Relaxed surfaces of AlFe3Si2 (P-3m1)

Miller indices refer to the conventional cell with roughly a = 3.9 Å, c = 4.8 Å. A slab's termination, or an adsorbate's site, needn't be the most stable one. Unless it was free, the lattice is the bulk crystal's, which may come from another functional.

A (10-12) slab with CO added as an adsorbate (Al10CFe30OSi20), relaxed in RPBE with the first 36 atoms held:
62
Lattice="7.9182 0 0 0 8.4128 0 0 0 22.1945" pbc="T T F"
Al 0 2.86 5.674
Al 3.959 2.86 5.674
Si 0 5.62 5.835
Si 3.959 5.62 5.835
Si 0 0.046 5.906
Si 3.959 0.046 5.906
Fe 1.98 1.38 5.88
Fe 5.939 1.38 5.88
Fe 1.98 7.003 5.894
Fe 5.939 7.003 5.894
Fe 1.98 4.339 5.962
Fe 5.939 4.339 5.962
Si 1.98 2.81 7.77
Si 5.939 2.81 7.77
Fe 0 7.011 7.844
Fe 3.959 7.011 7.844
Al 1.98 0.034 7.86
Al 5.939 0.034 7.86
Fe 0 1.493 7.921
Fe 3.959 1.493 7.921
Fe 0 4.215 7.881
Fe 3.959 4.215 7.881
Si 1.98 5.672 7.912
Si 5.939 5.672 7.912
Si 0 0.017 9.798
Si 3.959 0.017 9.798
Fe 1.98 1.44 9.847
Fe 5.939 1.44 9.847
Fe 1.98 4.202 9.793
Fe 5.939 4.202 9.793
Al 0 5.646 9.847
Al 3.959 5.646 9.847
Si 0 2.862 9.897
Si 3.959 2.862 9.897
Fe 1.98 7.091 9.901
Fe 5.939 7.091 9.901
Fe 0.013 1.388 11.786
Fe 3.946 1.388 11.786
Al 5.939 2.85 11.827
Fe 0.003 4.282 11.849
Fe 3.957 4.281 11.849
Si 1.98 5.619 11.785
Si 5.939 5.622 11.784
Fe 3.961 7.078 11.812
Fe 7.916 7.078 11.812
Si 1.98 0.055 11.924
Si 5.939 0.069 11.918
Al 1.98 2.844 11.854
Fe 1.98 6.947 13.717
Fe 5.939 6.966 13.744
Fe 5.939 1.505 13.792
Si 3.965 2.834 13.77
Si 7.913 2.834 13.77
Fe 1.98 4.303 13.799
Fe 5.939 4.288 13.805
Si 3.971 5.679 13.856
Si 7.907 5.679 13.856
Al 3.969 0.034 14.001
Al 7.909 0.034 14
Fe 1.98 1.477 13.964
C 1.981 1.369 15.732
O 1.981 1.313 16.898

A (10-12) slab with CO added as an adsorbate (Al10CFe30OSi20), relaxed in RPBE with the first 36 atoms held:
62
Lattice="7.9182 0 0 0 8.4128 0 0 0 22.1945" pbc="T T F"
Al 0 2.86 5.674
Al 3.959 2.86 5.674
Si 0 5.62 5.835
Si 3.959 5.62 5.835
Si 0 0.046 5.906
Si 3.959 0.046 5.906
Fe 1.98 1.38 5.88
Fe 5.939 1.38 5.88
Fe 1.98 7.003 5.894
Fe 5.939 7.003 5.894
Fe 1.98 4.339 5.962
Fe 5.939 4.339 5.962
Si 1.98 2.81 7.77
Si 5.939 2.81 7.77
Fe 0 7.011 7.844
Fe 3.959 7.011 7.844
Al 1.98 0.034 7.86
Al 5.939 0.034 7.86
Fe 0 1.493 7.921
Fe 3.959 1.493 7.921
Fe 0 4.215 7.881
Fe 3.959 4.215 7.881
Si 1.98 5.672 7.912
Si 5.939 5.672 7.912
Si 0 0.017 9.798
Si 3.959 0.017 9.798
Fe 1.98 1.44 9.847
Fe 5.939 1.44 9.847
Fe 1.98 4.202 9.793
Fe 5.939 4.202 9.793
Al 0 5.646 9.847
Al 3.959 5.646 9.847
Si 0 2.862 9.897
Si 3.959 2.862 9.897
Fe 1.98 7.091 9.901
Fe 5.939 7.091 9.901
Fe 0.001 1.388 11.772
Fe 3.958 1.388 11.772
Al 1.98 2.845 11.835
Al 5.939 2.849 11.831
Fe 0.004 4.28 11.846
Fe 3.955 4.28 11.846
Si 1.98 5.621 11.803
Si 5.939 5.613 11.772
Fe 0.031 7.075 11.83
Fe 3.928 7.075 11.83
Si 1.98 0.078 11.937
Si 5.939 0.072 11.921
Fe 5.939 6.931 13.697
Fe 1.98 1.504 13.809
Fe 5.939 1.515 13.817
Si 3.963 2.839 13.784
Si 7.914 2.839 13.784
Fe 1.98 4.29 13.787
Fe 5.939 4.298 13.803
Si 0.007 5.68 13.834
Si 3.952 5.68 13.834
Fe 1.98 7.013 13.926
Al 3.995 0.017 13.995
Al 7.883 0.017 13.995
C 1.98 7.179 15.69
O 1.98 7.267 16.855

A (11-20) slab with CO added as an adsorbate (Al10CFe30OSi20), relaxed in RPBE with the first 36 atoms held:
62
Lattice="4.8735 6.8574 0 -4.8735 6.8574 0 0 0 22.0582" pbc="T T F"
Al 0 3.429 5.608
Al 0 10.286 5.608
Si -1.539 5.672 5.818
Si 3.334 5.672 5.818
Fe -3.966 5.754 5.817
Fe 0.907 5.754 5.817
Si -3.334 8.043 5.818
Fe -0.907 7.96 5.817
Si 1.539 8.043 5.818
Fe 3.966 7.96 5.817
Fe -2.437 3.429 5.912
Fe 2.437 3.429 5.912
Al 0 0 7.785
Si -1.562 2.269 7.784
Fe 0.86 2.302 7.813
Fe -0.86 4.555 7.813
Si 1.562 4.588 7.784
Fe -2.437 6.857 7.846
Al 0 6.857 7.785
Fe 2.437 6.857 7.846
Si -1.562 9.126 7.784
Fe 0.86 9.16 7.813
Fe -0.86 11.412 7.813
Si 1.562 11.446 7.784
Fe -2.437 3.429 9.779
Al 0 3.429 9.779
Fe 2.437 3.429 9.779
Fe -3.993 5.714 9.779
Si -1.557 5.703 9.779
Fe 0.881 5.714 9.779
Si 3.316 5.703 9.779
Si -3.316 8.012 9.779
Fe -0.881 8 9.779
Si 1.557 8.012 9.779
Fe 3.993 8 9.779
Al 0 10.286 9.779
Fe -0.856 4.555 11.744
Fe -2.437 6.859 11.702
Fe 2.437 6.856 11.702
Fe 0.857 9.16 11.744
Al 0 0 11.769
Si -1.569 2.272 11.772
Fe 0.876 2.321 11.764
Si 1.564 4.595 11.794
Al 0 6.857 11.773
Si -1.564 9.119 11.794
Fe -0.876 11.394 11.764
Si 1.569 11.443 11.772
Fe -2.436 3.428 13.655
Si -1.539 5.663 13.736
Si 3.34 5.688 13.709
Fe -3.957 5.754 13.731
Fe 0.906 5.77 13.735
Fe -0.906 7.945 13.735
Si -3.34 8.027 13.709
Fe 3.957 7.96 13.732
Si 1.54 8.051 13.736
Fe 2.437 3.428 13.834
Al -0.004 3.419 13.932
Al 0.005 10.296 13.932
C -2.433 10.282 15.607
O -2.432 10.279 16.775

A (11-20) slab with CO added as an adsorbate (Al10CFe30OSi20), relaxed in RPBE with the first 36 atoms held:
62
Lattice="4.8735 6.8574 0 -4.8735 6.8574 0 0 0 22.0582" pbc="T T F"
Al 0 3.429 5.608
Al 0 10.286 5.608
Si -1.539 5.672 5.818
Si 3.334 5.672 5.818
Fe -3.966 5.754 5.817
Fe 0.907 5.754 5.817
Si -3.334 8.043 5.818
Fe -0.907 7.96 5.817
Si 1.539 8.043 5.818
Fe 3.966 7.96 5.817
Fe -2.437 3.429 5.912
Fe 2.437 3.429 5.912
Al 0 0 7.785
Si -1.562 2.269 7.784
Fe 0.86 2.302 7.813
Fe -0.86 4.555 7.813
Si 1.562 4.588 7.784
Fe -2.437 6.857 7.846
Al 0 6.857 7.785
Fe 2.437 6.857 7.846
Si -1.562 9.126 7.784
Fe 0.86 9.16 7.813
Fe -0.86 11.412 7.813
Si 1.562 11.446 7.784
Fe -2.437 3.429 9.779
Al 0 3.429 9.779
Fe 2.437 3.429 9.779
Fe -3.993 5.714 9.779
Si -1.557 5.703 9.779
Fe 0.881 5.714 9.779
Si 3.316 5.703 9.779
Si -3.316 8.012 9.779
Fe -0.881 8 9.779
Si 1.557 8.012 9.779
Fe 3.993 8 9.779
Al 0 10.286 9.779
Fe 0.86 2.299 11.743
Fe -0.857 4.558 11.74
Fe -2.426 6.87 11.739
Fe 2.435 6.858 11.709
Fe -0.862 11.412 11.739
Si -1.561 2.269 11.774
Si 1.562 4.587 11.776
Al 0.001 6.855 11.789
Si -1.578 9.139 11.774
Fe 0.843 9.154 11.755
Si 1.562 11.444 11.767
Al 0 13.713 11.768
Fe -2.439 3.437 13.635
Fe 2.427 3.434 13.639
Fe -3.989 5.729 13.729
Si -1.553 5.668 13.731
Si 3.335 5.67 13.737
Fe 0.917 5.751 13.739
Si -3.332 8.017 13.725
Si 1.576 8.039 13.71
Fe 3.981 7.953 13.742
Al -0.01 3.424 13.943
Fe -0.914 7.95 13.893
Al 0.004 10.265 13.928
C -0.85 8.088 15.659
O -0.833 8.152 16.824
